Relaxed surfaces of Ti9C12Hf6O6KRb (P-6c2)

Miller indices refer to the conventional cell with roughly a = 5.5 Å, c = 33.3 Å. A slab's termination, or an adsorbate's site, needn't be the most stable one. Unless it was free, the lattice is the bulk crystal's, which may come from another functional.

A (10-13) slab (72 C, 36 Hf, 6 K, 36 O, 6 Rb and 54 Ti atoms), relaxed in r2SCAN with the first 78 atoms held:
210
Lattice="5.4596 0 0 2.7298 36.1599 0 0 0 28.7016" pbc="T T F"
O 0.909 2.597 12.044
Hf 6.366 26.607 12.029
Ti 6.367 34.682 12.041
C 3.64 30.693 12.053
O 3.656 7.141 12.299
Ti 0.908 11.211 12.312
C 3.64 15.2 12.3
Hf 6.367 19.287 12.323
C 2.73 27.788 12.527
Ti 5.46 31.832 12.539
C 2.73 35.876 12.55
Hf 1.822 8.222 12.745
C 4.55 12.304 12.778
Ti 1.819 16.294 12.764
O 4.533 20.357 12.795
Rb 2.73 4.558 12.901
O 7.296 24.911 13.025
Ti 4.549 28.983 13.035
C 7.28 32.971 13.024
Hf 1.814 0.895 13.054
C 5.46 9.4 13.253
Ti 2.73 13.443 13.264
C 5.46 17.487 13.275
O 3.624 1.967 13.521
Hf 3.645 25.99 13.475
C 6.37 30.075 13.503
Ti 3.641 34.063 13.492
K 2.73 22.329 13.626
O 0.909 6.534 13.723
C 6.37 14.582 13.749
Ti 3.641 10.592 13.763
Hf 3.636 18.665 13.782
C 5.46 27.17 13.977
Ti 2.73 31.214 13.989
C 5.46 35.257 13.999
Hf 4.553 7.6 14.203
C 1.82 11.686 14.228
Ti 4.552 15.675 14.216
O 1.82 19.749 14.219
Hf 4.552 0.28 14.498
O 4.533 24.293 14.474
Ti 7.282 28.364 14.487
C 4.55 32.353 14.474
C 2.73 8.781 14.702
Ti 5.46 12.825 14.713
C 2.73 16.869 14.725
Hf 6.367 25.374 14.919
Ti 6.37 33.447 14.938
O 0.927 1.349 14.97
C 3.64 29.457 14.953
Rb 5.46 21.71 15.076
O 3.624 5.904 15.2
Ti 0.911 9.976 15.209
C 3.64 13.964 15.199
Hf 6.375 18.048 15.228
C 2.73 26.553 15.427
Ti 5.46 30.596 15.438
C 2.73 34.64 15.45
Hf 1.814 6.983 15.65
C 4.55 11.068 15.678
Ti 1.819 15.056 15.667
O 4.566 19.12 15.695
K 2.73 3.321 15.801
O 1.82 23.686 15.898
Ti 4.548 27.745 15.938
C 7.279 31.734 15.924
Hf 4.553 35.817 15.956
C 5.46 8.162 16.152
Ti 2.73 12.207 16.163
C 5.46 16.25 16.174
O 3.639 0.742 16.394
Hf 3.636 24.752 16.378
C 6.369 28.839 16.402
Ti 3.638 32.828 16.39
O 0.927 5.286 16.648
C 6.37 13.345 16.649
Ti 3.638 9.356 16.661
Hf 3.638 17.432 16.673
Hf 3.529 21.02 7.911
O 0.728 8.918 8.007
Rb 1.767 6.254 8.165
Ti 3.386 13.002 8.185
C 6.135 16.951 8.191
C 2.916 1.442 8.279
O 1.915 22.043 8.259
K 5.85 24.348 8.416
C 5.725 29.764 8.365
Ti 2.966 33.618 8.449
Hf 4.549 9.942 8.457
C 1.802 13.972 8.59
Ti 4.54 17.958 8.604
Hf 4.564 2.623 8.756
C 2.718 11.269 8.824
C 2.786 19.376 8.826
O 4.733 26.581 8.794
C 4.54 34.631 8.834
Ti 7.359 30.647 8.913
O 0.766 3.797 9.083
Ti 5.549 15.278 9.087
Hf 6.299 27.867 9.121
C 3.624 31.958 9.196
Ti 6.244 35.982 9.25
O 3.607 8.418 9.316
Hf 6.453 20.54 9.408
O 4.625 21.647 9.42
C 3.696 16.415 9.492
Ti 6.393 12.442 9.576
C 5.385 0.964 9.683
Hf 1.763 9.432 9.723
C 2.722 29.02 9.661
C 4.523 13.496 9.832
Ti 1.787 17.496 9.795
Ti 5.418 33.069 9.824
Hf 1.797 2.192 9.949
Ti 4.634 30.174 10.034
O 7.297 26.144 10.097
C 7.289 34.179 10.066
C 5.414 10.605 10.269
C 5.477 18.758 10.334
Ti 2.759 14.684 10.406
Hf 3.651 27.17 10.398
O 3.669 3.23 10.503
Rb 2.919 23.64 10.606
C 6.394 31.298 10.643
Ti 3.603 35.36 10.602
O 0.902 7.755 10.832
Ti 3.634 11.786 10.915
C 6.392 15.796 10.874
Hf 3.661 19.831 10.883
C 5.467 28.392 11.048
C 2.704 0.344 11.079
K 5.425 5.251 11.204
O 1.825 20.989 11.211
Ti 2.728 32.406 11.155
Hf 4.538 8.802 11.32
C 1.803 12.893 11.367
Ti 4.539 16.891 11.396
Hf 4.567 1.561 11.639
O 4.553 25.551 11.612
Ti 7.317 29.547 11.643
C 4.568 33.574 11.613
C 2.718 10.007 11.766
C 2.737 18.132 11.816
Ti 5.46 14.051 11.882
Ti 2.73 29.987 16.82
C 5.469 25.903 16.885
C 5.448 34.03 16.935
Hf 4.567 6.322 17.066
C 1.839 10.466 17.088
Ti 4.589 14.492 17.059
O 1.806 18.493 17.093
Ti 7.268 27.146 17.306
C 4.533 31.145 17.336
Rb 5.443 2.661 17.426
Hf 7.265 35.232 17.379
Ti 5.458 11.633 17.546
O 4.563 23.042 17.493
C 2.706 7.541 17.624
C 2.736 15.646 17.652
Hf 6.396 24.195 17.818
C 3.663 28.241 17.828
Ti 6.365 32.251 17.788
O 0.906 0.109 17.875
Ti 0.875 8.681 18.1
C 3.664 12.741 18.057
K 5.626 20.33 18.129
O 3.657 4.661 18.202
Hf 6.38 16.875 18.303
Ti 5.489 29.353 18.296
C 2.75 25.275 18.368
C 2.682 33.433 18.435
C 4.561 9.863 18.635
O 4.571 17.897 18.606
Ti 1.904 13.863 18.664
Hf 1.798 5.696 18.768
Ti 2.69 10.972 18.878
Ti 4.517 26.536 18.906
C 7.253 30.542 18.871
C 5.387 6.918 19.021
C 5.452 15.016 19.037
Hf 4.495 34.6 18.977
Ti 3.663 31.596 19.128
O 1.876 22.396 19.222
C 6.428 27.62 19.208
Hf 3.724 23.481 19.283
O 6.332 35.625 19.381
Ti 3.517 8.066 19.451
C 6.355 12.082 19.504
Hf 3.569 16.168 19.572
Ti 2.819 28.757 19.615
O 0.777 4.099 19.672
Ti 4.631 13.392 19.787
C 1.812 9.412 19.868
O 1.99 17.426 19.922
C 5.516 24.655 19.871
C 5.45 32.77 19.882
Hf 4.562 5.264 19.954
Ti 7.27 26.077 20.095
C 4.533 30.066 20.112
Hf 7.278 34.106 20.245
Ti 5.697 10.424 20.253
C 2.996 14.272 20.335
K 1.55 1.553 20.377
C 2.922 6.454 20.429
O 4.662 21.975 20.409
C 3.406 27.083 20.508
Ti 6.117 31.035 20.519
Rb 3.124 19.669 20.713
O 3.454 35.146 20.682
Hf 6.269 23.001 20.763

A (10-11) slab (72 C, 36 Hf, 6 K, 36 O, 6 Rb and 54 Ti atoms), relaxed in r2SCAN with the first 83 atoms held:
210
Lattice="5.4596 0 0 2.7298 33.596 0 0 0 29.8596" pbc="T T F"
O 3.624 4.782 12.206
Hf 3.638 27.087 12.177
C 6.37 16.582 12.281
Ti 4.549 17.759 12.446
C 5.46 28.357 12.363
Ti 7.278 29.641 12.547
C 2.73 19.044 12.631
C 3.64 30.818 12.713
O 3.624 9.019 12.808
Hf 6.366 20.312 12.816
Ti 5.46 32.043 12.887
Hf 1.814 10.178 12.963
O 4.55 21.473 12.957
C 5.46 11.447 13.143
C 7.28 33.269 13.061
Ti 0.911 0.849 13.23
Ti 3.638 12.732 13.326
Rb 2.73 23.589 13.277
C 2.73 2.133 13.411
C 1.82 13.909 13.493
Hf 4.552 3.405 13.587
O 4.55 25.71 13.56
Ti 5.46 15.134 13.667
Hf 6.366 26.864 13.747
O 0.927 4.56 13.765
C 3.64 16.36 13.841
C 2.73 28.134 13.923
Ti 1.822 17.537 14.009
K 2.73 6.68 14.057
Ti 4.549 29.42 14.104
C 5.46 18.822 14.191
C 6.37 30.596 14.273
O 0.927 8.797 14.367
Hf 3.645 20.091 14.373
Ti 2.73 31.822 14.447
Hf 4.552 9.957 14.518
O 1.836 21.247 14.546
C 4.55 33.047 14.622
C 2.73 11.227 14.704
Ti 3.641 0.628 14.787
Ti 6.371 12.51 14.888
C 5.46 1.913 14.972
C 4.55 13.687 15.053
O 7.296 25.484 15.149
Hf 1.823 3.182 15.156
Ti 2.73 14.913 15.228
O 3.639 4.342 15.298
Hf 3.645 26.643 15.304
C 6.369 16.138 15.402
C 5.46 27.912 15.484
Rb 5.46 6.458 15.618
Ti 4.548 17.315 15.571
Ti 7.282 29.197 15.667
C 2.73 18.599 15.752
C 3.64 30.374 15.834
O 3.639 8.579 15.9
Hf 6.367 19.87 15.927
Ti 5.46 31.6 16.008
Hf 1.823 9.734 16.088
O 4.533 21.025 16.106
C 7.279 32.825 16.182
Ti 0.908 0.406 16.35
C 5.46 11.003 16.264
Ti 3.641 12.289 16.445
K 2.73 23.145 16.398
C 2.73 1.691 16.532
C 1.82 13.465 16.614
Hf 4.544 2.96 16.713
O 4.533 25.263 16.708
Ti 5.46 14.691 16.788
O 0.894 4.116 16.887
Hf 6.367 26.422 16.859
C 3.64 15.916 16.962
C 2.73 27.692 17.044
Ti 1.819 17.093 17.128
Ti 4.548 28.975 17.228
C 5.46 18.378 17.312
C 6.369 30.152 17.394
O 0.894 8.354 17.489
Hf 3.636 19.647 17.497
Hf 4.544 9.512 17.645
O 1.82 20.808 17.638
Ti 2.73 31.378 17.568
Rb 6.304 24.3 7.692
C 5.307 19.548 8.048
O 5.974 9.686 8.148
O 1.975 21.946 8.14
Hf 3.686 20.862 8.197
Hf 4.389 10.939 8.335
C 6.723 31.564 8.265
K 4.965 7.316 8.429
C 2.51 12.145 8.459
Ti 2.878 32.62 8.481
C 1.934 0.32 8.567
C 5.32 2.767 8.714
Ti 3.669 1.435 8.798
Hf 1.747 3.942 8.929
Ti 6.324 13.382 8.911
O 7.503 26.392 8.878
C 4.552 14.522 8.953
O 3.348 5.218 9.069
Hf 3.728 27.502 9.134
Ti 2.746 15.748 9.268
C 6.542 16.914 9.324
C 5.466 28.79 9.296
Ti 4.716 18.28 9.399
O 3.568 9.545 9.54
C 2.863 19.487 9.523
Hf 6.454 20.722 9.466
Ti 7.194 30.134 9.542
Hf 1.67 10.544 9.643
O 4.601 21.869 9.716
C 3.629 31.303 9.704
Ti 5.502 32.458 9.78
C 4.589 0.135 9.996
C 5.352 11.889 9.966
Ti 0.927 1.275 10.141
C 2.683 2.582 10.239
Hf 4.485 3.94 10.327
Ti 3.603 13.162 10.254
O 0.9 4.938 10.446
C 1.81 14.324 10.426
O 4.587 26.176 10.367
Hf 6.457 27.26 10.445
Ti 5.463 15.59 10.582
C 3.659 16.765 10.736
C 2.795 28.548 10.708
Rb 2.543 7.137 10.87
Ti 1.867 17.999 10.879
Ti 4.57 29.806 10.927
C 5.499 19.245 11.056
O 0.846 9.27 11.216
Hf 3.645 20.57 11.248
C 6.385 31.015 11.189
Hf 4.506 10.376 11.42
O 1.813 21.652 11.387
K 5.496 23.822 11.354
Ti 2.772 32.237 11.424
C 2.683 11.642 11.576
C 4.569 33.486 11.561
Ti 3.667 1.059 11.748
C 5.442 2.386 11.851
Ti 6.369 12.93 11.851
C 4.541 14.105 11.986
O 7.281 25.933 12.03
Hf 1.798 3.619 12.051
Ti 2.728 15.351 12.198
C 4.547 32.621 17.712
Ti 3.643 0.217 17.837
C 2.708 10.751 17.843
Ti 6.389 12.054 17.924
C 5.421 1.496 18.109
C 4.559 13.246 18.137
Ti 2.751 14.467 18.244
Hf 1.787 2.775 18.258
Rb 5.43 22.889 18.25
O 7.302 25.058 18.317
Hf 3.655 26.231 18.408
O 3.598 3.887 18.466
C 6.404 15.7 18.474
Ti 4.578 16.887 18.615
C 5.487 27.464 18.627
Ti 7.302 28.768 18.715
K 5.272 5.991 18.845
C 2.788 18.181 18.941
C 3.67 29.955 18.946
Ti 5.467 31.188 19.081
O 3.624 8.179 19.219
Hf 6.431 19.449 19.175
Hf 1.751 9.186 19.34
O 4.587 20.505 19.346
C 7.291 32.384 19.288
C 5.403 10.553 19.438
Ti 3.619 33.592 19.429
Ti 3.64 11.852 19.531
C 2.637 1.251 19.716
C 1.845 13.031 19.709
Ti 5.484 14.223 19.83
Hf 4.416 2.595 20.029
O 4.6 24.911 20.024
O 0.847 3.613 20.138
C 3.71 15.5 20.1
Ti 1.829 16.605 20.083
Hf 6.475 25.93 20.118
Ti 4.678 28.516 20.202
C 2.797 27.298 20.27
Ti 2.859 31.009 20.448
C 5.52 17.888 20.483
C 6.464 29.716 20.507
O 6.037 7.886 20.572
Hf 3.652 19.209 20.562
Hf 4.468 9.176 20.74
C 4.559 32.168 20.722
O 2.016 20.338 20.753
Ti 6.354 33.361 20.781
Ti 6.373 11.672 20.876
C 2.548 10.334 20.997
C 4.574 12.853 21.147
C 5.26 0.996 21.224
Ti 2.822 14.073 21.181
Hf 1.673 2.222 21.336
Rb 2.349 5.946 21.445
C 6.53 15.364 21.49
O 2.064 24.737 21.486
Hf 3.719 25.888 21.512
O 3.278 3.426 21.558
Ti 4.895 16.406 21.593
C 5.514 27.235 21.679
Ti 7.114 28.387 21.704
K 6.66 22.392 21.916

A (10-10) slab (72 C, 36 Hf, 6 K, 36 O, 6 Rb and 54 Ti atoms), relaxed in r2SCAN with the first 70 atoms held:
210
Lattice="5.4596 0 0 0 33.2617 0 0 0 28.5129" pbc="T T F"
Ti 2.73 0 12.678
C 4.55 1.238 12.678
Ti 0.908 2.426 12.679
C 2.73 3.724 12.678
Hf 4.544 5.007 12.679
O 0.894 6.175 12.688
O 0.894 10.455 12.688
Hf 4.544 11.624 12.679
C 2.73 12.906 12.678
Ti 0.908 14.204 12.679
C 4.55 15.393 12.678
Ti 2.73 16.631 12.678
C 0.91 17.869 12.678
Ti 4.552 19.057 12.679
C 2.73 20.355 12.678
Hf 0.915 21.637 12.679
O 4.566 22.806 12.688
O 4.566 27.086 12.688
Hf 0.915 28.255 12.679
C 2.73 29.537 12.678
Ti 4.552 30.835 12.679
C 0.91 32.024 12.678
Hf 1.822 5.007 14.249
Hf 1.822 11.624 14.249
Hf 3.638 21.637 14.249
Hf 3.638 28.255 14.249
Ti 0 0 14.254
C 1.82 1.238 14.254
Ti 3.641 2.426 14.256
C 0 3.723 14.254
O 3.656 6.175 14.263
K 0 8.315 14.254
O 3.656 10.455 14.263
C 0 12.908 14.254
Ti 3.641 14.204 14.256
C 1.82 15.393 14.254
Ti 0 16.631 14.254
C 3.64 17.869 14.254
Ti 1.819 19.057 14.256
C 0 20.354 14.254
O 1.803 22.806 14.263
K 0 24.946 14.254
O 1.803 27.086 14.263
C 0 29.538 14.254
Ti 1.819 30.835 14.256
C 3.64 32.024 14.254
Ti 2.73 0 15.83
C 4.55 1.238 15.83
Ti 0.911 2.426 15.828
C 2.73 3.725 15.83
Hf 4.553 5.007 15.835
O 0.909 6.175 15.811
Rb 2.73 8.315 15.83
O 0.909 10.455 15.811
Hf 4.553 11.624 15.835
C 2.73 12.906 15.83
Ti 0.911 14.204 15.828
C 4.55 15.393 15.83
Ti 2.73 16.631 15.83
C 0.91 17.869 15.83
Ti 4.549 19.057 15.828
C 2.73 20.355 15.83
Hf 0.907 21.637 15.835
O 4.55 22.806 15.811
Rb 2.73 24.946 15.83
O 4.55 27.086 15.811
Hf 0.907 28.255 15.835
C 2.73 29.537 15.83
Ti 4.549 30.835 15.828
C 0.91 32.024 15.83
C 5.241 3.627 7.949
O 3.273 6.068 7.934
O 3.273 10.563 7.934
C 5.241 13.004 7.949
C 0.219 20.258 7.949
O 2.187 22.699 7.934
O 2.187 27.194 7.934
C 0.219 29.634 7.949
Hf 1.657 4.873 7.979
Hf 1.657 11.758 7.979
Hf 3.802 21.504 7.979
Hf 3.802 28.389 7.979
C 1.777 1.204 8.096
C 1.777 15.427 8.096
C 3.682 17.835 8.096
C 3.682 32.058 8.096
Ti 3.581 2.372 8.216
Ti 3.581 14.259 8.216
Ti 1.878 19.003 8.216
Ti 1.878 30.89 8.216
Ti 0 0 8.251
Ti 0 16.631 8.251
K 2.508 8.315 8.817
K 2.952 24.946 8.817
Hf 4.402 5.062 9.333
Hf 4.402 11.569 9.333
Hf 1.058 21.693 9.333
Hf 1.058 28.2 9.333
O 0.843 6.078 9.365
O 0.843 10.553 9.365
O 4.616 22.708 9.365
O 4.616 27.184 9.365
C 2.619 3.704 9.47
C 2.619 12.927 9.47
C 2.841 20.335 9.47
C 2.841 29.558 9.47
Ti 2.73 0 9.623
C 4.528 1.229 9.588
Ti 0.858 2.422 9.571
Ti 0.858 14.209 9.571
C 4.528 15.402 9.588
Ti 2.73 16.631 9.623
C 0.932 17.86 9.588
Ti 4.602 19.052 9.571
Ti 4.602 30.84 9.571
C 0.932 32.033 9.588
O 3.582 6.152 11.047
Rb 5.355 8.315 10.98
O 3.582 10.479 11.047
O 1.878 22.783 11.047
Rb 0.105 24.946 10.98
O 1.878 27.109 11.047
C 5.412 3.736 11.098
Hf 1.779 5.014 11.117
Hf 1.779 11.616 11.117
C 5.412 12.894 11.098
C 0.047 20.367 11.098
Hf 3.681 21.645 11.117
Hf 3.681 28.247 11.117
C 0.047 29.525 11.098
Ti 0 0 11.213
C 1.807 1.242 11.156
Ti 3.639 2.444 11.196
Ti 3.639 14.187 11.196
C 1.807 15.389 11.156
Ti 0 16.631 11.213
C 3.652 17.873 11.156
Ti 1.821 19.075 11.196
Ti 1.821 30.818 11.196
C 3.652 32.02 11.156
Ti 0 0 17.303
Ti 3.637 2.449 17.321
Ti 3.637 14.182 17.321
Ti 0 16.631 17.303
Ti 1.822 19.08 17.321
Ti 1.822 30.812 17.321
C 1.805 1.246 17.366
C 5.398 3.755 17.428
Hf 1.765 5.006 17.389
O 3.543 6.182 17.423
O 3.543 10.449 17.423
Hf 1.765 11.624 17.389
C 5.398 12.875 17.428
C 1.805 15.384 17.366
C 3.655 17.877 17.366
C 0.062 20.386 17.428
Hf 3.694 21.637 17.389
O 1.917 22.813 17.423
O 1.917 27.079 17.423
Hf 3.694 28.255 17.389
C 0.062 29.506 17.428
C 3.655 32.015 17.366
Ti 2.73 0 18.923
Ti 0.874 2.42 18.943
Ti 0.874 14.21 18.943
Ti 2.73 16.631 18.923
Ti 4.586 19.051 18.943
Ti 4.586 30.841 18.943
C 4.531 1.243 18.95
C 2.623 3.734 19.035
K 2.375 8.315 19.017
C 2.623 12.897 19.035
C 4.531 15.388 18.95
C 0.928 17.874 18.95
C 2.837 20.365 19.035
K 3.084 24.946 19.017
C 2.837 29.528 19.035
C 0.928 32.019 18.95
Hf 4.417 5.111 19.137
O 0.836 6.106 19.129
O 0.836 10.525 19.129
Hf 4.417 11.52 19.137
Hf 1.042 21.742 19.137
O 4.624 22.737 19.129
O 4.624 27.155 19.129
Hf 1.042 28.15 19.137
Ti 0 0 20.269
Ti 3.578 2.421 20.3
Ti 3.578 14.21 20.3
Ti 0 16.631 20.269
Ti 1.882 19.052 20.3
Ti 1.882 30.841 20.3
C 1.784 1.245 20.413
C 1.784 15.385 20.413
C 3.676 17.876 20.413
C 3.676 32.016 20.413
Hf 1.669 4.92 20.513
O 3.246 6.236 20.53
O 3.246 10.394 20.53
Hf 1.669 11.71 20.513
Hf 3.791 21.551 20.513
O 2.214 22.867 20.53
O 2.214 27.025 20.53
Hf 3.791 28.341 20.513
C 5.221 3.742 20.613
C 5.221 12.888 20.613
C 0.239 20.373 20.613
C 0.239 29.519 20.613
Rb 4.662 8.315 21.622
Rb 0.798 24.946 21.622
